Relaxed structures: amorphous SiO2/HfO2 with an oxide layer of 50% Eu and 50% Ho

Each slab has the added oxide between SiO2 below and HfO2 above. Learned potentials melted, quenched and relaxed it. DFT then relaxed only its middle, for up to 12 steps.

A slab (Eu4Hf24Ho4O108Si24), relaxed in r2SCAN:
164
Lattice="10.5 0 0 0 10.5 0 0 0 29" pbc="T T F"
O 2.17 0.05 5.129
O 9.89 1.242 5.088
O 4.675 0.869 5.154
O 7.197 1.579 5.331
O 4.207 8.718 5.49
O 5.341 3.475 5.609
Si 0.76 0.581 5.781
Si 3.661 10.243 5.759
Si 5.706 1.906 5.874
O 4.379 6.017 5.868
O 2.787 3.875 5.971
Si 8.631 1.666 6.081
Si 4.265 4.461 6.323
Si 4.683 7.5 6.481
O 0.191 9.733 6.488
O 0.354 4.46 6.639
O 1.183 1.843 6.707
O 8.65 3.185 6.67
O 6.298 7.531 6.742
Si 1.56 3.396 6.918
O 8.454 5.859 7.045
O 8.646 0.603 7.324
Si 9.352 4.511 7.274
O 3.704 10.429 7.384
O 5.608 1.663 7.491
Si 7.62 7.162 7.629
O 8.622 8.437 7.626
Si 9.533 9.768 7.631
O 3.813 7.754 7.837
O 4.452 4.374 7.947
Si 4.726 0.668 8.414
O 2.054 3.38 8.463
O 9.582 4.357 8.87
Si 3.602 3.375 8.993
O 10.056 9.966 9.135
O 3.87 1.777 9.199
O 7.12 6.77 9.154
O 5.51 10.174 9.331
Si 3.595 7.663 9.413
O 0.247 6.509 9.685
O 2.957 6.195 9.802
O 2.176 8.437 9.856
Si 9.955 5.173 10.195
Si 1.614 6.992 10.356
O 4.064 3.82 10.475
O 4.744 8.124 10.464
Si 7.193 6.258 10.708
Si 9.982 10.325 10.72
Si 5.038 9.704 10.828
O 0.926 0.559 11.03
O 8.665 0.801 11.012
O 8.639 5.605 10.976
O 6.169 5.057 11.102
O 6.416 2.385 11.224
O 3.631 10.315 11.327
Si 5.409 3.66 11.352
O 0.417 4.518 11.354
O 9.947 9.022 11.643
O 6.276 10.244 11.685
Si 7.269 1.06 11.836
O 7.022 7.453 11.772
Si 2.241 0.431 11.959
O 1.604 6.784 11.988
O 2.653 2.001 12.199
Si 0.985 5.352 12.643
O 4.735 3.562 12.895
Si 3.163 3.078 13.242
O 2.165 4.423 13.338
O 1.942 10.113 13.349
O 7.476 1.212 13.414
Si 6.991 7.655 13.387
Ho 0.241 8.342 13.461
O 10.498 6.061 13.668
O 5.819 8.674 13.898
O 8.414 8.19 14.016
O 6.636 6.239 14.134
O 8.437 4.174 14.524
O 3.093 2.446 14.727
Ho 6.297 4.126 14.765
Eu 7.098 10.29 15.087
Ho 3.124 0.074 15.322
O 4.36 5.045 15.454
Eu 9.027 6.25 15.505
Eu 4.862 7.193 15.544
O 0.119 8.037 15.622
O 10.348 1.556 15.713
O 5.163 0.64 15.794
O 2.953 8.405 15.755
Hf 9.12 2.981 15.917
Ho 2.483 4.187 15.923
O 0.22 4.593 16.107
O 7.293 2.049 16.244
O 6.51 8.367 16.527
O 6.97 5.053 16.643
Hf 1.359 8.383 17.095
O 2.051 10.355 17.17
O 2.012 6.318 17.547
Hf 5.74 1.395 17.674
O 4.469 3.146 17.727
O 1.843 3.26 17.8
O 9.675 6.414 17.807
Eu 0.487 1.274 17.884
O 9.564 3.261 17.925
O 10.058 9.71 17.947
O 4.867 6.674 18.012
O 4.549 10.152 18.029
Hf 5.849 4.703 18.229
Hf 0.562 4.914 18.183
O 7.088 10.472 18.347
Hf 5.872 8.653 18.351
O 6.752 2.821 18.758
O 2.202 8.393 19.086
Hf 3.185 3.073 19.442
Hf 3.246 6.604 19.371
O 7.461 8.171 19.405
Hf 8.774 9.877 19.398
O 7.378 5.12 19.458
Hf 8.727 6.646 19.536
Hf 3.194 10.179 19.489
O 2.048 1.325 19.583
Hf 8.456 3.245 19.565
O 2.067 4.92 19.664
O 9.445 1.334 19.817
O 4.572 1.41 19.884
O 4.563 4.804 19.904
O 9.876 4.834 19.958
O 4.565 8.363 19.99
O 9.884 8.255 20.061
O 3.399 3.082 21.594
O 8.65 3.076 21.59
O 3.392 6.591 21.598
O 8.644 6.586 21.591
O 3.39 10.089 21.595
O 8.64 10.087 21.588
O 0.677 3.084 21.782
O 5.927 3.084 21.782
O 0.67 6.586 21.789
O 5.919 6.587 21.792
O 0.668 10.087 21.789
O 5.918 10.085 21.79
Hf 4.805 1.336 22.077
Hf 10.056 1.336 22.074
Hf 4.81 4.833 22.078
Hf 10.061 4.832 22.073
Hf 4.803 8.337 22.083
Hf 10.055 8.337 22.075
Hf 2.143 3.084 23.176
Hf 7.394 3.081 23.173
Hf 2.141 6.586 23.18
Hf 7.394 6.584 23.175
Hf 2.139 10.087 23.179
Hf 7.391 10.085 23.175
O 8.684 1.331 23.548
O 3.437 4.835 23.547
O 8.688 4.83 23.541
O 8.684 8.336 23.546
O 0.991 1.339 23.604
O 3.434 1.336 23.552
O 6.244 1.337 23.603
O 0.997 4.833 23.602
O 6.249 4.832 23.603
O 0.992 8.336 23.602
O 3.432 8.341 23.555
O 6.244 8.335 23.605

A slab (Eu4Hf24Ho4O108Si24), relaxed in r2SCAN:
164
Lattice="10.5 0 0 0 10.5 0 0 0 29" pbc="T T F"
O 2.688 8.373 5.144
O 8.114 7.74 5.241
O 5.634 8.903 5.184
O 8.917 5.226 5.476
O 0.233 7.231 5.465
O 9.83 2.774 5.688
O 2.514 5.866 5.814
Si 4.132 8.754 5.846
O 7.098 3.295 5.892
Si 9.237 6.753 5.904
O 1.936 1.716 5.964
Si 1.753 7.309 5.991
Si 7.04 8.724 5.988
O 4.945 4.82 6.134
O 4.581 2.198 6.154
Si 8.638 3.799 6.189
O 7.721 10.191 6.207
Si 0.407 1.832 6.516
O 3.812 10.216 6.454
O 10.269 0.332 6.56
Si 5.612 3.394 6.558
Si 3.354 1.25 6.665
Si 3.883 5.871 6.709
O 4.424 7.41 6.734
Si 8.854 0.055 7.32
O 9.16 6.843 7.527
O 6.888 8.104 7.51
O 1.863 7.658 7.611
O 8.757 3.938 7.816
O 0.353 2.418 8.054
O 3.043 1.366 8.234
O 8.46 1.379 8.17
O 5.71 3.415 8.162
O 3.432 5.638 8.264
Si 8.254 7.881 8.381
O 9.001 9.326 8.364
Si 9.342 2.672 8.648
Si 2.546 6.866 8.889
O 6.221 1.217 9.551
Si 5.609 2.715 9.59
O 3.631 7.855 9.666
Si 3.12 1.288 9.839
O 7.979 7.222 9.816
O 1.361 6.59 9.958
O 4.106 2.56 10.218
O 9.302 2.631 10.242
O 3.735 10.368 10.256
O 6.54 3.659 10.506
O 5.996 9.255 10.494
O 1.741 1.381 10.637
Si 4.359 8.938 10.622
Si 6.496 0.28 10.845
O 9.777 5.314 10.757
Si 8.587 6.388 11.046
O 4.66 5.477 11.139
O 8.136 0.313 11.194
Si 0.493 6.312 11.314
Si 6.012 4.772 11.536
Si 8.971 1.758 11.564
O 9.683 7.404 11.836
O 7.332 5.765 11.88
O 5.83 0.89 12.167
O 4.189 8.615 12.211
O 10.293 1.175 12.287
Si 1.424 1.515 12.258
O 1.455 5.975 12.509
O 8.117 2.575 12.622
O 1.904 2.996 12.641
Ho 3.192 4.69 12.597
O 5.71 4.068 12.998
O 2.042 0.397 13.232
Eu 8.415 9.336 13.358
O 6.568 8.021 13.505
Si 4.925 8.134 13.572
Hf 6.493 2.034 13.72
O 4.381 6.625 13.912
Eu 6.617 5.678 14.383
O 7.327 0.373 14.499
O 4.696 1.915 14.573
O 3.108 4.358 14.767
O 4.589 9.011 14.925
Eu 3.201 0.365 15.032
O 0.21 3.471 15.08
O 7.14 3.478 15.234
O 8.685 5.759 15.183
O 8.683 8.727 15.384
Si 1.758 3.72 15.491
Ho 3.203 6.593 15.854
Hf 9.05 3.999 16.01
O 2.271 2.303 16.155
O 1.535 8.114 16.16
Ho 4.808 3.281 16.262
O 5.371 5.609 16.308
Eu 6.773 9.695 16.348
Ho 9.844 7.248 16.369
O 1.666 5.07 16.467
O 5.74 1.179 16.946
O 2.799 10.472 17.346
O 9.864 5.145 17.557
O 8.534 3.017 17.718
O 8.009 7.057 17.825
O 8.006 0.085 18.016
O 3.313 3.567 18.039
O 6.031 3.746 18.055
Hf 6.395 5.873 18.122
O 2.638 6.826 18.055
Hf 1.786 8.898 18.089
O 5.308 7.57 18.239
Hf 2.108 1.671 18.291
Hf 6.931 1.867 18.37
O 10.435 8.122 18.417
Hf 1.568 4.987 18.515
O 0.702 3.103 18.715
O 0.662 0.19 18.771
Hf 9.414 3.777 19.433
Hf 9.208 6.974 19.527
Hf 9.307 10.46 19.517
Hf 3.955 7.035 19.603
Hf 4.534 3.495 19.691
O 5.309 5.459 19.746
O 8.017 5.279 19.845
O 5.741 1.965 19.887
O 0.141 5.47 19.863
O 2.745 8.667 19.89
O 8.54 1.832 19.96
O 2.961 1.969 19.998
O 2.852 5.263 20.06
O 8.387 8.776 20.084
O 4.095 0.076 21.672
O 9.344 0.077 21.671
O 4.09 3.586 21.67
O 9.341 3.578 21.672
O 4.096 7.078 21.67
O 9.345 7.08 21.669
O 1.568 0.079 21.867
O 6.819 0.078 21.863
O 1.565 3.579 21.867
O 6.815 3.579 21.866
O 1.571 7.081 21.861
O 6.82 7.08 21.869
Hf 2.681 1.829 22.156
Hf 7.932 1.829 22.156
Hf 2.684 5.33 22.154
Hf 7.932 5.329 22.155
Hf 2.688 8.83 22.155
Hf 7.937 8.829 22.157
Hf 0.099 0.077 23.255
Hf 5.352 0.077 23.254
Hf 0.095 3.578 23.256
Hf 5.345 3.579 23.253
Hf 0.102 7.079 23.251
Hf 5.349 7.079 23.255
O 4.055 1.835 23.625
O 9.304 1.83 23.628
O 4.052 5.332 23.63
O 9.305 5.332 23.626
O 4.06 8.828 23.63
O 9.311 8.83 23.629
O 1.245 1.828 23.683
O 6.495 1.827 23.679
O 1.246 5.329 23.677
O 6.494 5.328 23.68
O 1.252 8.828 23.678
O 6.501 8.83 23.681

A slab (Eu4Hf24Ho4O108Si24), relaxed in r2SCAN:
164
Lattice="10.5 0 0 0 10.5 0 0 0 30" pbc="T T F"
O 8.064 9.692 5.488
O 6.904 7.275 5.73
O 8.141 2.042 5.93
O 1.685 6.778 6
O 9.667 7.594 6.004
O 1.143 9.414 5.993
O 4.306 6.373 6.126
Si 8.178 8.204 6.194
O 1.596 1.596 6.307
O 2.412 4.269 6.367
Si 8.206 0.493 6.483
Si 0.683 7.931 6.527
O 10.346 3.455 6.682
Si 2.838 5.842 6.653
Si 5.647 7.048 6.782
Si 0.858 0.258 6.875
Si 1.409 3.101 6.94
O 9.749 0.4 6.997
Si 8.802 3.103 7.006
O 8.108 4.556 7.181
O 5.395 8.51 7.511
O 6.993 0.261 7.578
O 7.948 8.412 7.814
O 6.148 6.028 7.93
O 2.857 6.079 8.247
O 0.767 7.976 8.158
Si 6.639 9.309 8.247
O 8.52 2.298 8.403
O 1.36 10.481 8.398
O 1.627 2.932 8.527
Si 7.375 5.182 8.498
Si 0.899 9.18 9.248
O 8.225 6.24 9.347
O 6.852 3.969 9.432
Si 8.247 2.997 9.835
Si 3.208 5.678 9.766
O 6.51 9.498 9.822
O 3.344 4.077 10.015
O 9.446 4.136 10.03
Si 2.196 2.9 10.059
O 2.201 8.78 10.162
O 4.616 6.321 10.281
O 10.149 9.29 10.264
O 2.829 1.461 10.382
Si 9.035 5.626 10.582
O 2.063 6.257 10.751
O 9.982 6.765 11.109
O 7.851 2.264 11.175
O 4.421 10.112 11.229
O 1.196 3.206 11.327
Si 5.917 9.542 11.326
Si 2.21 7.753 11.425
Si 10.054 8.324 11.609
Si 3.731 1.01 11.67
Ho 6.012 3.764 11.79
O 8.025 5.302 11.825
Si 4.845 6.801 11.841
O 6.003 7.956 11.852
O 4.755 2.184 11.983
O 3.541 7.645 12.319
O 0.994 8.236 12.347
O 8.911 8.876 12.522
O 6.675 10.277 12.498
O 5.264 5.558 12.716
Si 0.886 3.208 12.94
O 2.807 0.731 12.975
Eu 8.518 0.729 13.173
O 9.973 4.052 13.162
Si 8.579 4.875 13.328
O 0.372 1.585 13.383
O 7.352 3.814 13.617
O 1.979 3.563 14.016
Eu 7.263 8.127 13.982
Si 1.62 0.628 14.07
O 8.555 6.129 14.309
O 1.347 9.669 14.609
O 8.141 9.896 14.792
O 5.733 2.308 14.918
O 8.449 2.139 15.078
Si 7.108 3.077 15.153
O 1.964 1.389 15.496
Ho 3.795 2.634 15.692
Eu 10.437 2.513 16.065
O 7.126 4.226 16.24
O 7.021 7.793 16.218
Ho 8.271 6.011 16.646
Eu 2.417 9.711 16.621
O 4.046 8.237 16.79
Ho 8.351 9.499 16.836
O 9.972 4.434 16.952
O 9.986 0.623 17.054
O 9.75 7.855 17.061
O 4.03 0.852 17.152
O 4.069 4.035 17.184
Hf 5.189 7.86 18.241
O 6.408 6.058 18.446
O 6.511 9.656 18.44
O 0.977 2.565 18.622
O 1.247 9.565 18.615
O 8.919 2.557 18.694
Hf 5.048 0.669 18.843
O 5.949 2.544 18.832
Hf 5.033 4.501 18.758
O 1.008 6.016 18.789
O 8.985 6.064 18.762
Hf 10.11 4.322 18.942
Hf 10.096 0.886 19.029
Hf 10.26 7.74 18.959
O 9.154 9.557 18.954
O 3.978 6.441 19.176
O 4.076 9.252 19.331
O 3.422 1.069 19.99
O 3.428 4.102 19.978
Hf 2.171 2.594 20.238
Hf 7.512 2.59 20.207
Hf 2.349 5.932 20.189
Hf 7.562 6.1 20.248
Hf 2.376 9.7 20.232
Hf 7.616 9.519 20.295
O 8.676 4.301 20.446
O 8.654 0.871 20.506
O 8.851 7.757 20.525
O 1.375 7.839 20.613
O 6.293 7.83 20.617
O 6.175 0.691 20.684
O 0.974 0.794 20.678
O 0.963 4.293 20.697
O 6.18 4.413 20.661
O 2.154 2.563 22.331
O 7.41 2.56 22.339
O 2.159 6.059 22.331
O 7.409 6.053 22.335
O 2.154 9.557 22.33
O 7.404 9.563 22.337
O 4.88 2.559 22.524
O 10.13 2.564 22.535
O 4.882 6.059 22.532
O 10.131 6.063 22.527
O 4.878 9.562 22.533
O 10.124 9.56 22.522
Hf 0.74 0.81 22.811
Hf 5.995 0.812 22.822
Hf 0.745 4.314 22.816
Hf 5.996 4.309 22.819
Hf 0.744 7.813 22.812
Hf 5.992 7.811 22.819
Hf 3.406 2.559 23.915
Hf 8.658 2.561 23.925
Hf 3.406 6.059 23.918
Hf 8.659 6.06 23.92
Hf 3.403 9.559 23.917
Hf 8.658 9.559 23.919
O 2.107 0.81 24.283
O 4.549 0.814 24.343
O 7.36 0.814 24.298
O 9.802 0.805 24.339
O 2.109 4.315 24.293
O 4.551 4.305 24.338
O 7.361 4.309 24.297
O 9.804 4.315 24.344
O 2.111 7.812 24.287
O 4.552 7.809 24.343
O 7.363 7.809 24.289
O 9.805 7.812 24.34

A slab (Eu4Hf24Ho4O108Si24), relaxed in r2SCAN:
164
Lattice="10.5 0 0 0 10.5 0 0 0 29" pbc="T T F"
O 3.106 8.949 5.012
O 0.48 10.253 5.041
O 5.95 8.423 5.163
O 4.925 0.256 5.492
O 8.492 9.428 5.6
O 8.967 1.576 5.741
Si 4.584 9.181 5.69
Si 1.683 9.349 5.735
O 7.892 6.78 5.838
Si 9.61 0.079 5.919
Si 7.364 8.308 6.007
O 0.907 7.991 6.128
O 6.48 2.259 6.256
O 8.209 4.13 6.431
O 10.202 5.732 6.551
Si 5.309 1.259 6.697
Si 8.014 2.541 6.663
Si 8.597 5.654 6.782
O 2.145 10.183 7.047
O 3.987 2.076 7.065
Si 0.682 6.831 7.207
O 4.511 8.769 7.284
O 10.131 0.107 7.477
O 2.105 6.207 7.578
O 7.072 8.589 7.591
Si 1.116 0.447 8.04
O 5.833 0.377 7.959
O 1.533 2.036 8.025
O 8.243 2.182 8.235
Si 5.747 9.278 8.229
Si 3.064 2.583 8.263
O 3.358 4.165 8.331
O 8.265 6.064 8.332
O 0.012 7.313 8.611
Si 2.675 5.5 8.898
Si 9.104 7.076 9.405
O 0.942 10.321 9.532
O 3.686 2.078 9.72
Si 7.607 2.436 9.678
O 6.127 3.102 9.663
O 5.522 8.815 9.72
O 3.224 6.771 9.751
O 1.601 4.776 9.94
O 9.162 8.612 10.084
O 8.68 3.461 10.339
O 7.51 1.012 10.453
Si 0.057 9.419 10.583
Si 4.844 2.813 10.668
O 8.827 6.187 10.756
O 1.138 8.246 11.01
Si 2.554 7.473 11.081
Si 5.301 8.525 11.3
O 4.297 4.114 11.404
Si 8.94 4.649 11.363
Si 1.577 4.704 11.554
O 3.692 8.466 11.641
Si 6.702 0.722 11.843
O 5.485 1.821 11.844
O 5.98 7.2 11.841
O 10.137 10.404 11.804
O 10.48 4.63 11.876
O 5.961 9.803 12.03
O 2.269 6.156 12.051
O 8.062 4.584 12.678
O 2.005 3.708 12.75
O 7.839 0.724 12.988
Ho 7.53 6.587 13.129
Si 9.406 0.254 13.252
Eu 3.89 4.779 13.505
O 9.668 6.573 14.01
O 9.404 9.286 13.975
O 10.012 1.435 14.173
Eu 0.264 4.519 14.278
O 6.017 5.545 14.323
O 2.178 5.449 14.854
Si 9.36 7.939 14.911
O 7.728 7.732 15.165
O 7.319 2.949 15.29
O 4.828 3.6 15.312
Si 6.362 4.25 15.328
O 10.442 7.974 16.072
O 3.704 0.454 16.244
Eu 1.96 7.184 16.223
Ho 9.061 1.709 16.253
O 0.282 3.574 16.347
O 3.982 8.098 16.345
Eu 5.592 1.59 16.358
Ho 5.991 7.179 16.378
Ho 1.941 1.701 16.514
O 7.37 0.334 16.613
O 6.93 5.117 16.583
O 0.323 0.434 16.691
Hf 3.832 9.556 17.845
O 1.913 8.596 18.047
O 5.891 8.582 17.996
O 2.304 3.233 18.13
O 8.849 3.337 18.111
O 2.04 5.839 18.132
O 5.453 3.3 18.168
Hf 0.197 4.482 18.325
O 5.397 5.965 18.332
O 9.041 8.758 18.307
O 5.393 0.535 18.386
O 2.225 0.56 18.389
O 9.069 0.762 18.445
O 9.082 5.824 18.354
Hf 0.28 9.938 18.51
Hf 7.384 9.97 18.539
Hf 7.283 4.635 18.594
Hf 3.8 4.574 18.726
O 3.842 8.401 19.642
O 0.299 3.148 19.776
Hf 2.003 7.268 19.769
Hf 9.089 7.316 19.787
Hf 5.589 7.379 19.832
Hf 2.149 1.929 19.866
Hf 5.468 1.95 19.866
Hf 8.99 2.114 19.863
O 7.224 3.191 20.035
O 0.339 8.411 20.017
O 7.299 8.439 20.065
O 0.364 0.657 20.243
O 7.261 0.681 20.243
O 3.819 3.245 20.17
O 0.374 5.877 20.187
O 7.259 5.911 20.213
O 3.7 5.907 20.27
O 3.799 0.759 20.382
O 2.041 1.828 21.92
O 5.542 1.828 21.923
O 9.042 1.829 21.923
O 2.043 7.08 21.929
O 5.542 7.076 21.926
O 9.046 7.08 21.926
O 5.544 4.55 22.12
O 2.046 4.553 22.118
O 9.045 4.553 22.123
O 2.045 9.801 22.121
O 5.545 9.8 22.118
O 9.044 9.801 22.12
Hf 0.294 0.416 22.404
Hf 3.796 0.414 22.403
Hf 7.296 0.416 22.407
Hf 0.295 5.668 22.411
Hf 3.795 5.667 22.409
Hf 7.295 5.665 22.408
Hf 2.045 3.078 23.506
Hf 5.544 3.077 23.509
Hf 9.045 3.078 23.509
Hf 2.044 8.33 23.514
Hf 5.544 8.329 23.51
Hf 9.044 8.329 23.511
O 0.294 1.783 23.876
O 3.794 1.782 23.874
O 7.295 1.782 23.881
O 0.297 4.223 23.933
O 3.794 4.224 23.934
O 7.293 4.223 23.935
O 0.293 7.034 23.884
O 3.796 7.033 23.882
O 7.295 7.033 23.879
O 0.294 9.477 23.933
O 3.796 9.475 23.934
O 7.293 9.474 23.934

A slab (Eu4Hf24Ho4O108Si24), relaxed in r2SCAN:
164
Lattice="10.5 0 0 0 10.5 0 0 0 29" pbc="T T F"
O 5.563 3.87 5.136
O 8.309 4.967 5.15
O 2.836 3.386 5.37
O 0.028 6.51 5.409
O 0.514 9.245 5.525
O 0.252 3.848 5.633
O 1.137 1.319 5.828
Si 7.028 4.199 5.838
Si 9.777 5.136 5.872
O 6.629 0.207 6.03
O 9.182 0.542 6.049
O 7.637 2.713 6.046
Si 4.324 3.213 6.012
O 4.456 1.588 6.141
Si 1.472 2.885 6.106
Si 0.607 7.782 6.24
O 4.326 9.26 6.189
Si 0.201 0.11 6.361
Si 7.81 1.194 6.546
Si 5.103 0.162 6.582
O 2.194 7.564 6.558
O 6.644 5.121 7.133
Si 3.623 8.075 7.128
O 4.559 6.758 7.342
O 4.365 4.037 7.434
O 9.522 5.233 7.459
O 10.154 7.907 7.563
O 1.792 2.909 7.698
Si 5.218 5.362 7.901
O 0.399 10.289 7.982
O 7.838 1.337 8.148
O 5.194 0.178 8.19
O 3.38 8.829 8.554
Si 10.381 8.952 8.795
Si 0.941 2.656 9.116
Si 9.691 5.142 9.053
O 10.13 1.718 9.257
O 8.991 9.668 9.328
Si 4.424 9.807 9.318
Si 8.75 0.817 9.415
O 0.338 4.107 9.494
O 5.561 5.329 9.489
O 8.239 4.835 9.664
O 10.277 6.475 9.747
O 0.799 8.699 10.085
O 5.58 8.968 10.051
O 1.974 2.264 10.296
O 3.539 0.101 10.375
Si 6.944 5.402 10.437
O 7.191 6.984 10.771
Si 0.727 7.247 10.782
O 8.121 1.1 10.863
O 2.264 6.796 10.957
Si 2.913 1.295 11.252
Si 6.1 8.079 11.275
O 4.111 2.216 11.778
O 6.659 4.553 11.758
O 4.844 7.126 11.789
Si 3.274 7.041 12.236
O 10.411 7.223 12.191
Ho 4.679 4.124 12.293
O 6.708 9.033 12.43
O 1.947 0.789 12.462
Ho 7.532 0.858 12.85
O 3.155 5.579 12.971
O 2.878 8.266 13.146
Eu 0.665 2.375 13.336
O 10.254 4.84 13.581
Si 10.17 6.482 13.592
O 8.76 2.532 13.688
O 8.837 10.129 14.127
O 4.938 3.555 14.296
O 8.77 6.803 14.374
Ho 7.284 8.561 14.463
O 0.843 7.014 14.616
Eu 1.944 9.578 14.591
O 6.356 0.311 14.699
O 1.975 3.363 14.81
O 0.644 0.935 14.935
Hf 8.79 4.068 14.89
Ho 2.324 5.399 14.985
O 3.668 0.409 15.096
O 4.626 5.901 15.445
Si 5.412 4.439 15.534
O 7.024 4.604 15.554
O 5.257 8.699 15.554
Si 5.111 10.366 15.612
Hf 9.5 0.277 15.926
O 9.435 2.544 16.238
Eu 2.959 2.143 16.389
O 10.06 4.928 16.436
O 8.216 8.955 16.4
Eu 10.056 7.381 16.511
O 0.332 9.43 16.482
O 2.778 8.599 16.607
O 4.832 3.627 16.863
Hf 4.268 7.35 16.862
O 5.157 0.495 17.146
O 2.53 5.861 17.147
Si 10.085 3.572 17.385
O 1.968 0.63 17.702
O 8.635 0.425 17.916
O 1.095 3.175 17.852
O 8.46 6.997 17.96
O 5.286 5.92 18.073
O 5.606 8.528 18.121
Hf 7.559 8.912 18.322
O 8.784 3.74 18.42
Hf 1.895 9.193 18.404
O 0.737 7.529 18.495
Hf 5.093 3.931 18.843
O 3.732 2.307 18.99
Hf 1.879 5.978 19.039
Hf 5.046 0.725 19.123
O 3.311 7.567 19.067
O 6.384 2.355 19.157
Hf 1.47 1.542 19.4
Hf 8.355 1.683 19.381
Hf 8.58 5.681 19.358
Hf 5.323 7.104 19.632
O 0.537 10.151 19.642
O 3.42 10.157 19.74
O 6.933 10.36 19.742
O 10.204 2.175 19.802
O 3.531 4.89 19.804
O 6.771 4.897 19.839
O 0.029 5.214 19.75
O 7.198 7.613 19.899
O 1.7 0.9 21.398
O 5.205 0.898 21.398
O 8.703 0.901 21.399
O 5.207 6.149 21.412
O 1.709 6.15 21.412
O 8.71 6.155 21.418
O 1.704 3.623 21.603
O 5.207 3.623 21.6
O 8.706 3.627 21.606
O 1.708 8.87 21.595
O 5.206 8.868 21.596
O 8.707 8.873 21.604
Hf 3.456 4.738 21.892
Hf 6.956 4.741 21.897
Hf 10.457 4.741 21.899
Hf 3.457 9.987 21.878
Hf 6.955 9.986 21.882
Hf 10.458 9.989 21.88
Hf 1.703 2.148 22.986
Hf 5.204 2.148 22.985
Hf 8.703 2.148 22.988
Hf 1.71 7.404 22.993
Hf 5.207 7.402 22.994
Hf 8.709 7.405 23
O 3.454 0.855 23.35
O 6.953 0.854 23.354
O 10.451 0.854 23.355
O 3.454 3.296 23.415
O 6.953 3.296 23.419
O 10.454 3.295 23.421
O 3.459 6.107 23.366
O 6.957 6.107 23.372
O 10.464 6.108 23.375
O 3.458 8.552 23.414
O 6.955 8.55 23.415
O 10.461 8.551 23.414

A slab (Eu4Hf24Ho4O108Si24), relaxed in r2SCAN:
164
Lattice="10.5 0 0 0 10.5 0 0 0 29" pbc="T T F"
O 8.124 0.929 5.123
O 9.106 3.44 5.324
O 7.974 6.078 5.267
O 7.489 8.835 5.341
O 5.513 0.102 5.437
O 0.269 1.223 5.396
Si 9.298 1.867 5.762
Si 7.098 10.354 5.785
O 2.879 0.58 5.936
O 4.642 2.486 6.028
Si 8.251 4.642 6.046
Si 7.268 7.373 6.021
O 5.643 7.14 6.061
O 6.774 4.021 6.246
O 1.047 9.253 6.2
Si 1.318 0.357 6.316
Si 4.408 0.924 6.32
O 4.247 4.987 6.283
O 2.831 7.26 6.38
Si 5.257 3.793 6.715
Si 4.265 6.544 6.703
Si 1.547 7.996 7.106
O 7.22 0.104 7.397
O 9.171 1.807 7.382
O 9.016 5.047 7.435
O 0.276 7.023 7.389
O 8.074 7.434 7.454
O 4.71 0.629 7.91
O 1.049 0.831 7.853
Si 9.333 6.546 8.009
O 5.75 8.758 8.214
O 5.366 3.629 8.327
O 4.401 6.579 8.325
Si 10.263 1.562 8.534
O 2.059 8.61 8.514
Si 6.03 10.327 8.451
O 2.837 3.448 8.887
O 0.266 2.897 9.298
Si 5.186 7.662 9.25
Si 4.337 3.352 9.538
O 9.872 0.397 9.647
O 0.912 5.425 9.556
O 8.999 6.387 9.649
Si 1.468 3.898 9.738
O 6.444 0.239 9.931
O 6.389 7.008 10.044
O 10.427 8.184 10.009
Si 2.539 8.559 10.057
O 4.401 1.894 10.249
O 4.146 8.522 10.187
Si 0.04 9.716 10.537
Si 0.517 6.688 10.574
O 4.887 4.367 10.708
O 1.751 9.872 10.741
Si 7.762 6.604 10.815
O 2.041 7.261 10.883
Si 5.699 1.231 10.979
O 6.709 2.492 11.259
O 1.869 3.793 11.316
O 7.461 5.062 11.299
Si 6.259 4.036 11.548
O 10.436 6.152 11.973
O 8.057 7.635 11.986
O 10.091 9.779 12.066
O 5.237 0.392 12.24
Si 1.818 3.467 12.895
O 1.325 1.943 13.074
O 5.899 4.064 13.128
Ho 1.495 10.338 13.136
O 3.265 3.85 13.605
Si 0.133 5.901 13.598
O 0.587 4.261 13.696
O 4.631 7.945 13.658
Eu 8.908 8.787 13.77
Hf 5.189 9.747 13.849
O 1.402 6.723 14.119
O 7.19 10.136 14.145
O 3.331 0.092 14.204
Si 4.781 3.8 14.252
O 9.216 6.258 14.315
O 10.412 10.478 14.565
Ho 10.479 2.036 15.008
O 5.061 2.368 15.033
Eu 3.43 6.842 15.153
O 5.083 4.963 15.354
Ho 7.231 6.437 15.613
Ho 7.033 1.211 15.705
O 1.968 2.279 15.723
O 8.562 2.83 15.67
Hf 3.558 1.133 15.916
O 5.237 10.358 15.895
O 8.35 8.211 16.099
O 2.443 8.475 16.172
O 5.484 7.581 16.313
O 10.378 2.095 17.393
O 7.362 5.242 17.449
O 3.296 5.306 17.497
O 3.785 2.421 17.554
O 6.92 2.483 17.6
Eu 1.757 3.528 17.632
Eu 5.273 4.038 17.632
O 10.336 4.801 17.604
Hf 5.297 9.072 17.599
O 7.187 10.427 17.567
O 3.395 10.474 17.639
Hf 8.799 3.405 17.669
O 0.028 9.819 17.81
Hf 8.635 8.963 17.925
Hf 1.938 8.972 17.952
O 3.837 8.083 18.615
O 6.773 8.067 18.607
O 1.454 7.248 18.836
O 9.088 7.295 18.947
Hf 0.032 0.926 19.178
Hf 0.008 5.922 19.247
Hf 3.319 6.277 19.208
Hf 3.63 1.218 19.3
Hf 6.952 1.19 19.271
O 1.753 2.096 19.31
O 8.801 2.179 19.32
Hf 7.238 6.263 19.251
O 5.304 5.409 19.492
O 5.299 2.369 19.593
O 5.299 10.288 19.56
O 1.786 4.894 19.728
O 8.723 4.865 19.721
O 1.8 10.138 19.732
O 8.742 10.168 19.704
O 0.03 0.843 21.344
O 3.53 0.85 21.34
O 7.03 0.85 21.342
O 0.034 6.093 21.347
O 3.531 6.102 21.345
O 7.03 6.103 21.348
O 0.032 3.567 21.538
O 3.531 3.575 21.541
O 7.034 3.577 21.535
O 0.031 8.817 21.529
O 3.532 8.824 21.542
O 7.03 8.824 21.541
Hf 1.781 4.689 21.83
Hf 5.282 4.693 21.826
Hf 8.784 4.691 21.829
Hf 1.78 9.937 21.822
Hf 5.28 9.941 21.828
Hf 8.782 9.94 21.823
Hf 0.03 2.1 22.929
Hf 3.53 2.102 22.926
Hf 7.031 2.106 22.925
Hf 0.031 7.355 22.927
Hf 3.53 7.353 22.931
Hf 7.03 7.356 22.932
O 1.779 0.807 23.294
O 5.278 0.812 23.297
O 8.78 0.81 23.296
O 1.783 6.06 23.302
O 5.279 6.062 23.3
O 8.781 6.062 23.3
O 1.779 3.249 23.358
O 5.283 3.253 23.35
O 8.781 3.252 23.355
O 1.776 8.502 23.353
O 5.281 8.504 23.359
O 8.784 8.504 23.352
